Relaxed structures: Fm-3m HfO2(110) on Fd-3m Ca2Ta2O7(110)

4 cells of HfO2(110) on 1 of Ca2Ta2O7(110), with [1-10] along [1-10]; the film is strained by +3.3% and +3.3% in the plane and −2.7% along its normal. The learned potential PET-MAD placed the film on the substrate, for up to three pairs of terminations. DFT then relaxed up to 6 Å on each side of the interface, with the rest of the substrate held and the rest of the film rigid, and the same atoms of each slab alone.

The interface (20 Ca, 44 Hf, 158 O and 20 Ta atoms), relaxed in r2SCAN+rVV10:
242
Lattice="7.3624 0 0 0 10.412 0 0 0 51.2" pbc="T T F"
O 1.496 2.85 6.642
O 5.858 2.854 6.645
Ta 7.36 3.796 7.141
Ca 3.674 3.957 7.151
O 1.374 5.404 7.399
O 5.997 5.409 7.399
O 3.683 6.171 8.559
Ca 1.878 1.303 8.763
Ca 5.479 1.301 8.766
O 3.678 2.781 8.909
O 7.361 3.283 8.941
O 0.001 7.269 8.867
O 3.68 10.106 8.898
Ta 1.757 6.418 8.954
Ta 5.605 6.418 8.954
O 7.361 0.306 9.093
O 2.258 7.916 10.109
O 5.108 7.92 10.11
O 1.47 5.216 10.338
O 5.891 5.217 10.339
Ta 3.681 9.238 10.516
Ca 0 9.182 10.648
Ta 0 3.818 10.814
Ca 3.681 3.782 10.871
O 2.255 0.044 11.176
O 5.104 0.046 11.178
O 1.455 2.666 11.16
O 5.905 2.667 11.159
O 0 0.595 12.572
Ta 1.841 1.302 12.572
Ta 5.522 1.302 12.572
O 3.681 2.008 12.572
O 0 4.611 12.572
O 3.681 5.206 12.572
Ca 1.841 6.508 12.572
Ca 5.522 6.508 12.572
O 0 7.809 12.572
O 3.681 8.404 12.572
O 2.261 0 13.992
O 5.101 0 13.992
O 1.42 2.603 13.992
O 5.943 2.603 13.992
Ta 0 3.905 14.413
Ca 3.681 3.905 14.413
Ca 0 9.111 14.413
Ta 3.681 9.111 14.413
O 1.42 5.206 14.834
O 5.943 5.206 14.834
O 2.261 7.809 14.834
O 5.101 7.809 14.834
O 0 0 16.253
Ca 1.841 1.302 16.253
Ca 5.522 1.302 16.253
O 3.681 2.603 16.253
O 0 3.198 16.253
O 3.681 5.801 16.253
Ta 1.841 6.508 16.253
Ta 5.522 6.508 16.253
O 0 7.214 16.253
O 3.681 9.817 16.253
O 1.42 5.206 17.673
O 5.943 5.206 17.673
O 2.261 7.809 17.673
O 5.101 7.809 17.673
Ta 0 3.905 18.094
Ca 3.681 3.905 18.094
Ca 0 9.111 18.094
Ta 3.681 9.111 18.094
O 2.261 0 18.515
O 5.101 0 18.515
O 1.42 2.603 18.515
O 5.943 2.603 18.515
Ca 5.463 6.588 19.833
O 0 0.616 19.893
Ta 1.84 1.258 19.9
Ta 5.518 1.292 19.931
O 3.674 2.021 19.94
O 0.014 4.654 19.927
O 3.651 5.246 19.89
Ca 1.872 6.625 19.936
O 3.685 8.434 19.942
O 7.333 7.83 19.954
O 5.976 2.609 21.336
O 2.23 10.405 21.321
O 5.119 10.392 21.318
O 1.429 2.602 21.369
Ta 0.083 3.9 21.696
Ca 3.631 3.909 21.675
Ca 7.324 9.097 21.872
Ta 3.671 9.226 21.968
O 5.833 5.185 22.054
O 1.405 5.192 22.259
O 2.238 7.846 22.309
O 5.048 7.857 22.432
O 7.36 0.227 23.382
Ca 5.512 1.313 23.436
Ca 1.897 1.208 23.456
O 3.664 2.659 23.508
Ta 5.516 6.326 23.455
O 7.194 3.463 23.624
O 3.642 5.787 23.65
O 7.294 7.075 23.586
O 3.678 10.07 23.58
Ta 1.81 6.601 23.694
O 5.767 5.533 25.247
O 2.144 7.638 25.225
Ca 3.704 3.821 25.286
O 1.461 5.147 25.274
Ta 0.089 3.664 25.476
O 1.437 2.382 25.788
O 5.97 2.388 25.762
Hf 2.113 6.625 26.924
O 3.741 0.01 27.1
O 3.676 5.217 27.128
O 4.002 7.661 27.099
O 7.069 4.519 27.174
O 0.035 7.392 27.201
O 0.089 0.225 27.255
Hf 5.49 1.152 27.319
Hf 5.584 6.267 27.272
Hf 2.021 1.121 27.377
O 3.733 2.503 27.403
O 2.014 7.655 28.733
Hf 0.065 8.946 28.66
Hf 3.81 8.949 28.683
O 5.95 2.327 28.834
O 1.63 2.448 28.846
Hf 3.529 3.967 28.827
O 1.785 5.056 28.908
O 5.57 10.098 28.93
O 5.453 5.008 29.01
O 5.63 7.596 28.951
O 1.962 10.156 28.977
Hf 7.356 3.995 29.128
O 3.764 2.874 30.55
Hf 1.845 6.613 30.634
O 3.72 8.046 30.617
O 0.208 8.094 30.57
O 0.048 0.278 30.722
Hf 1.871 1.257 30.704
Hf 5.594 1.292 30.697
O 0 5.478 30.655
O 3.653 5.508 30.681
Hf 5.425 6.53 30.7
O 3.745 0.335 30.756
O 0.05 2.803 30.753
O 1.889 2.617 32.407
O 5.57 2.617 32.407
Hf 0.048 3.9 32.407
Hf 3.729 3.9 32.407
O 1.889 5.184 32.407
O 5.57 5.184 32.407
O 1.889 7.823 32.407
O 5.57 7.823 32.407
Hf 0.048 9.106 32.407
Hf 3.729 9.106 32.407
O 1.889 10.39 32.407
O 5.57 10.39 32.407
O 0.048 0.014 34.14
O 3.729 0.014 34.14
Hf 1.889 1.297 34.14
Hf 5.57 1.297 34.14
O 0.048 2.581 34.139
O 3.729 2.581 34.139
O 0.048 5.22 34.14
O 3.729 5.22 34.14
Hf 1.889 6.503 34.14
Hf 5.57 6.503 34.14
O 0.048 7.787 34.139
O 3.729 7.787 34.139
O 1.889 2.617 35.873
O 5.57 2.617 35.873
Hf 0.048 3.9 35.873
Hf 3.729 3.9 35.873
O 1.889 5.184 35.872
O 5.57 5.184 35.872
O 1.889 7.823 35.873
O 5.57 7.823 35.873
Hf 0.048 9.106 35.873
Hf 3.729 9.106 35.873
O 1.889 10.39 35.872
O 5.57 10.39 35.872
O 0.048 0.014 37.605
O 3.729 0.014 37.605
Hf 1.889 1.297 37.605
Hf 5.57 1.297 37.605
O 0.048 2.581 37.605
O 3.729 2.581 37.605
O 0.048 5.22 37.605
O 3.729 5.22 37.605
Hf 1.889 6.503 37.605
Hf 5.57 6.503 37.605
O 0.048 7.787 37.605
O 3.729 7.787 37.605
O 1.889 2.617 39.338
O 5.57 2.617 39.338
Hf 0.048 3.9 39.338
Hf 3.729 3.9 39.338
O 1.889 5.184 39.337
O 5.57 5.184 39.337
O 1.889 7.823 39.338
O 5.57 7.823 39.338
Hf 0.048 9.106 39.338
Hf 3.729 9.106 39.338
O 1.889 10.39 39.337
O 5.57 10.39 39.337
Hf 1.888 1.298 40.994
Hf 5.569 1.298 40.994
Hf 1.888 6.504 40.994
Hf 5.569 6.504 40.994
O 0.05 0.022 41.071
O 3.731 0.022 41.071
O 0.05 2.579 41.07
O 3.731 2.579 41.07
O 0.05 5.228 41.071
O 3.731 5.228 41.071
O 0.05 7.785 41.07
O 3.731 7.785 41.07
O 1.89 2.621 42.804
O 5.572 2.621 42.804
O 1.891 5.168 42.807
O 5.572 5.168 42.807
O 1.89 7.827 42.804
O 5.572 7.827 42.804
O 1.891 10.374 42.807
O 5.572 10.374 42.807
Hf 0.051 3.9 42.988
Hf 3.732 3.9 42.988
Hf 0.051 9.106 42.988
Hf 3.732 9.106 42.988
Hf 1.89 1.296 44.315
Hf 5.571 1.296 44.315
Hf 1.89 6.502 44.315
Hf 5.571 6.502 44.315
O 0.05 0.079 44.567
O 3.731 0.079 44.567
O 0.049 2.522 44.566
O 3.731 2.522 44.566
O 0.05 5.285 44.567
O 3.731 5.285 44.567
O 0.049 7.729 44.566
O 3.731 7.729 44.566

The strained slab of Fm-3m HfO2(110) alone (44 Hf and 88 O atoms), relaxed in r2SCAN+rVV10:
132
Lattice="7.3624 0 0 0 10.412 0 0 0 30.72" pbc="T T F"
O 0.048 2.109 6.633
O 3.728 2.109 6.633
O 0.048 4.898 6.585
O 3.73 4.898 6.585
O 0.048 7.315 6.633
O 3.728 7.315 6.633
O 0.048 10.104 6.585
O 3.731 10.104 6.585
Hf 1.889 0.795 6.917
Hf 5.57 0.794 6.917
Hf 1.889 6.001 6.917
Hf 5.57 6 6.917
Hf 0.049 3.471 8.109
Hf 3.73 3.471 8.109
Hf 0.049 8.677 8.109
Hf 3.73 8.677 8.109
O 1.888 2.086 8.426
O 5.569 2.086 8.426
O 1.889 4.605 8.36
O 5.571 4.605 8.361
O 1.888 7.292 8.426
O 5.569 7.292 8.426
O 1.889 9.811 8.36
O 5.571 9.811 8.361
O 0.046 2.951 10.165
O 3.727 2.951 10.165
O 0.046 8.157 10.165
O 3.727 8.157 10.165
O 0.051 0.404 10.347
O 3.732 0.404 10.347
O 0.051 5.61 10.347
O 3.732 5.61 10.347
Hf 1.893 1.352 10.372
Hf 5.575 1.352 10.371
Hf 1.893 6.558 10.372
Hf 5.575 6.558 10.371
O 1.89 2.632 11.994
O 5.571 2.632 11.994
Hf 0.05 3.916 11.994
Hf 3.731 3.916 11.994
O 1.89 5.2 11.994
O 5.571 5.2 11.994
O 1.89 7.838 11.994
O 5.571 7.838 11.994
Hf 0.05 9.122 11.994
Hf 3.731 9.122 11.994
O 1.89 10.406 11.994
O 5.571 10.406 11.994
O 0.049 0.029 13.727
O 3.731 0.029 13.727
Hf 1.89 1.313 13.726
Hf 5.571 1.313 13.726
O 0.049 2.597 13.726
O 3.731 2.597 13.726
O 0.049 5.235 13.727
O 3.731 5.235 13.727
Hf 1.89 6.519 13.726
Hf 5.571 6.519 13.726
O 0.049 7.803 13.726
O 3.731 7.803 13.726
O 1.89 2.632 15.459
O 5.571 2.632 15.459
Hf 0.05 3.916 15.459
Hf 3.731 3.916 15.459
O 1.89 5.2 15.459
O 5.571 5.2 15.459
O 1.89 7.838 15.459
O 5.571 7.838 15.459
Hf 0.05 9.122 15.459
Hf 3.731 9.122 15.459
O 1.89 10.406 15.459
O 5.571 10.406 15.459
O 0.049 0.029 17.192
O 3.731 0.029 17.192
Hf 1.89 1.313 17.192
Hf 5.571 1.313 17.192
O 0.049 2.597 17.192
O 3.731 2.597 17.192
O 0.049 5.235 17.192
O 3.731 5.235 17.192
Hf 1.89 6.519 17.192
Hf 5.571 6.519 17.192
O 0.049 7.803 17.192
O 3.731 7.803 17.192
O 1.89 2.632 18.924
O 5.571 2.632 18.924
Hf 0.05 3.916 18.924
Hf 3.731 3.916 18.924
O 1.89 5.2 18.924
O 5.571 5.2 18.924
O 1.89 7.838 18.924
O 5.571 7.838 18.924
Hf 0.05 9.122 18.924
Hf 3.731 9.122 18.924
O 1.89 10.406 18.924
O 5.571 10.406 18.924
Hf 1.889 1.313 20.58
Hf 5.57 1.313 20.58
Hf 1.889 6.519 20.58
Hf 5.57 6.519 20.58
O 0.051 0.037 20.657
O 3.732 0.037 20.657
O 0.051 2.595 20.657
O 3.732 2.595 20.657
O 0.051 5.243 20.657
O 3.732 5.243 20.657
O 0.051 7.801 20.657
O 3.732 7.801 20.657
O 1.892 2.636 22.391
O 5.573 2.636 22.391
O 1.892 5.183 22.393
O 5.573 5.183 22.393
O 1.892 7.842 22.391
O 5.573 7.842 22.391
O 1.892 10.389 22.393
O 5.573 10.389 22.393
Hf 0.053 3.916 22.574
Hf 3.734 3.916 22.574
Hf 0.053 9.122 22.574
Hf 3.734 9.122 22.574
Hf 1.892 1.311 23.901
Hf 5.573 1.311 23.901
Hf 1.892 6.517 23.901
Hf 5.573 6.517 23.901
O 0.052 0.095 24.153
O 3.733 0.095 24.153
O 0.051 2.538 24.152
O 3.732 2.538 24.152
O 0.052 5.301 24.153
O 3.733 5.301 24.153
O 0.051 7.744 24.152
O 3.732 7.744 24.152
